Relaxed crystal structures

CaBi2XeO4 (P4/mmm), relaxed in r2SCAN+rVV10:
{"group": "P4/mmm", "cell": {"a": 3.899, "c": 11.013}, "sites": [["Ca", "1a", 0, 0, 0], ["Bi", "2h", 0.5, 0.5, 0.2198], ["O", "4i", 0, 0.5, 0.1333], ["Xe", "1b", 0, 0, 0.5]]}

CaBi2HgO4 (P4/mmm), relaxed in r2SCAN+rVV10:
{"group": "P4/mmm", "cell": {"a": 3.895, "c": 9.54}, "sites": [["Ca", "1a", 0, 0, 0], ["Bi", "2h", 0.5, 0.5, 0.2541], ["O", "4i", 0, 0.5, 0.1538], ["Hg", "1b", 0, 0, 0.5]]}

KBiCu2O4 (P4/mmm), relaxed in r2SCAN+rVV10:
{"group": "P4/mmm", "cell": {"a": 3.869, "c": 7.127}, "sites": [["Bi", "1a", 0, 0, 0], ["Cu", "2h", 0.5, 0.5, 0.2361], ["O", "4i", 0, 0.5, 0.2175], ["K", "1b", 0, 0, 0.5]]}

KBiPd2O4 (P4/mmm), relaxed in r2SCAN+rVV10:
{"group": "P4/mmm", "cell": {"a": 4.006, "c": 7.044}, "sites": [["Bi", "1a", 0, 0, 0], ["Pd", "2h", 0.5, 0.5, 0.254], ["O", "4i", 0, 0.5, 0.2098], ["K", "1b", 0, 0, 0.5]]}

KBiPd2O4 (P4/mmm), relaxed in HSE06:
{"group": "P4/mmm", "cell": {"a": 3.986, "c": 7.352}, "sites": [["Bi", "1a", 0, 0, 0], ["Pd", "2h", 0.5, 0.5, 0.2441], ["O", "4i", 0, 0.5, 0.205], ["K", "1b", 0, 0, 0.5]]}

KBiNi2O4 (P4/mmm), relaxed in r2SCAN+rVV10:
{"group": "P4/mmm", "cell": {"a": 3.757, "c": 7.32}, "sites": [["Bi", "1a", 0, 0, 0], ["Ni", "2h", 0.5, 0.5, 0.2433], ["O", "4i", 0, 0.5, 0.215], ["K", "1b", 0, 0, 0.5]]}

BiSb2O4Cl (P4/mmm), relaxed in r2SCAN+rVV10:
{"group": "P4/mmm", "cell": {"a": 3.813, "c": 8.869}, "sites": [["Bi", "1a", 0, 0, 0], ["Sb", "2h", 0.5, 0.5, 0.287], ["O", "4i", 0, 0.5, 0.1715], ["Cl", "1b", 0, 0, 0.5]]}

NaBiCu2O4 (P4/mmm), relaxed in r2SCAN+rVV10:
{"group": "P4/mmm", "cell": {"a": 3.849, "c": 6.429}, "sites": [["Bi", "1a", 0, 0, 0], ["Cu", "2h", 0.5, 0.5, 0.2715], ["O", "4i", 0, 0.5, 0.2436], ["Na", "1b", 0, 0, 0.5]]}

LiBiCu2O4 (P4/mmm), relaxed in r2SCAN+rVV10:
{"group": "P4/mmm", "cell": {"a": 3.826, "c": 6.198}, "sites": [["Bi", "1a", 0, 0, 0], ["Cu", "2h", 0.5, 0.5, 0.284], ["O", "4i", 0, 0.5, 0.2546], ["Li", "1b", 0, 0, 0.5]]}
